Mg3W2N6 (I4/mmm)

This crystal was modelled from Ca3W2N6 (C2; itself a constructed crystal) by replacing Ca by Mg.

We optimised the atoms and lattice with plane-wave r2SCAN in VASP, keeping the symmetry. For comparison we relaxed it with PBEsol (VASP) and the machine-learned potential PET-MAD-S 1.6.

Computing times, on virtual CPUs of a shared Intel Xeon server
Method | k-points | One run
r2SCAN (VASP) | 8×8×8 | 4.3 min on 2 CPUs
PBEsol (VASP) | 8×8×8 | 3.7 min on 1 CPU
TASK (VASP) | 8×8×8 | 2.2 min on 2 CPUs
PET-MAD-S 1.6 | n/a | under 1 s on 1 CPU
One run is the wall time to compute the 11-atom cell from scratch, at fixed geometry with those k-points, plus any analysis of its bands, orbitals and charges, which differs between methods.

A machine-learned potential finds that this structure, once disturbed, distorts and gains at least 122 meV per atom. The density of states is a broadened average over interpolated bands, and can be 20% or more from the value at the Fermi level itself.

The crystal is tetragonal (I4/mmm). Its primitive cell in POSCAR format:
Mg3W2N6
1.0
-3.8723 0 0
0 -3.8723 0
1.9362 1.9361 8.8409
N Mg W
6 3 2
Direct
0.9148 0.4202 0.8295
0.0852 0.5906 0.1705
0.4148 0.9202 0.8295
0.5852 0.0906 0.1705
0.29 0.2954 0.58
0.71 0.7154 0.42
0 0.0054 0
0.824 0.8294 0.6479
0.176 0.1814 0.3521
0.3901 0.3955 0.7801
0.6099 0.6153 0.2199

Formation energy (eV/atom): r2SCAN gives −0.593, PBEsol gives −0.539, PET-MAD-S 1.6 gives −0.656
Volume per atom (Å³): r2SCAN gives 12.05, PBEsol gives 11.99, PET-MAD-S 1.6 gives 11.92
Density of states within 0.4 eV of E_F (states/eV per atom): r2SCAN gives 0.07, PBEsol gives 0.08

It has no band gap in r2SCAN, and the states at the Fermi level are mainly N p.

At 0 K, PET-MAD-S 1.6 finds it unstable, with imaginary vibration at the zone centre (down to 155i cm⁻¹).